Relaxed point defects in Te3Ca4As2Cd2 (P-3m1)

Each is one defect in a periodic cell, named by the atoms that it adds and removes. Nearby atoms may have rearranged, and its site needn't be the most stable one. Unless it was free, the lattice is the bulk crystal's, which may come from another functional.

One Te vacancy (As14Ca28Cd14Te20), relaxed in r2SCAN+rVV10:
76
Lattice="-8.8687 -7.6805 0 11.0859 -3.8403 0 0 0 18.1852" pbc="T T T"
Ca -2.224 -8.957 1.833
Ca 2.217 -8.961 1.85
Ca -4.437 -5.124 1.839
Ca 0.005 -5.121 1.839
Ca 4.441 -5.116 1.833
Ca 8.867 -5.116 1.839
Ca 2.218 -1.288 1.833
Te -0.004 -10.238 3.689
Te -6.652 -6.405 3.689
Te -2.215 -6.401 3.685
Te 2.221 -6.399 3.689
Te 6.65 -6.402 3.685
Te 0 -2.558 3.685
Te 4.434 -2.56 3.687
Ca -4.432 -7.68 5.548
Ca -0.002 -7.677 5.547
Ca 4.438 -7.681 5.547
Ca -2.217 -3.84 5.548
Ca 2.216 -3.839 5.548
Ca 6.651 -3.842 5.548
Ca -0.002 -0.003 5.547
As -2.215 -8.961 7.225
As 2.217 -8.961 7.223
As -4.431 -5.121 7.227
As -0.001 -5.117 7.227
As 4.433 -5.122 7.225
As 8.866 -5.123 7.227
As 2.216 -1.278 7.225
Cd 0 -10.244 8.142
Cd -6.649 -6.398 8.142
Cd 2.214 -6.399 8.142
Cd 4.434 -2.56 8.141
Cd -2.214 -6.401 8.151
Cd 6.649 -6.403 8.151
Cd -0.001 -2.557 8.151
Cd 2.217 -8.961 10.042
Cd -2.21 -8.961 10.052
Cd -4.428 -5.128 10.058
Cd 0.003 -5.111 10.058
Cd 4.43 -5.126 10.052
Cd 8.859 -5.122 10.058
Cd 2.214 -1.273 10.052
As 0.007 -10.24 10.978
As -6.656 -6.395 10.978
As -2.202 -6.407 10.976
As 2.215 -6.407 10.978
As 6.639 -6.41 10.976
As 4.434 -2.56 10.961
As -0.002 -2.544 10.976
Ca -4.425 -7.68 12.628
Ca -2.217 -3.84 12.629
Ca 2.212 -3.833 12.628
Ca 6.648 -3.848 12.628
Ca 2.219 -11.466 12.656
Ca 0.046 -7.71 12.656
Ca 4.386 -7.706 12.656
Te -2.199 -8.964 14.483
Te -4.453 -5.114 14.483
Te 0.004 -5.14 14.483
Te 4.422 -5.135 14.483
Te 8.883 -5.107 14.483
Te 2.211 -1.262 14.483
Ca 0.042 -10.219 16.295
Ca -6.692 -6.375 16.295
Ca -2.228 -6.401 16.329
Ca 2.215 -6.448 16.295
Ca 6.656 -6.391 16.329
Ca 0.005 -2.569 16.329
Ca 4.434 -2.56 16.326
Te 2.219 -11.513 18.163
Te -4.455 -7.672 18.16
Te 0.006 -7.686 18.163
Te 4.426 -7.683 18.163
Te 2.22 -3.863 18.16
Te -2.217 -3.84 18.176
Te 6.669 -3.826 18.16
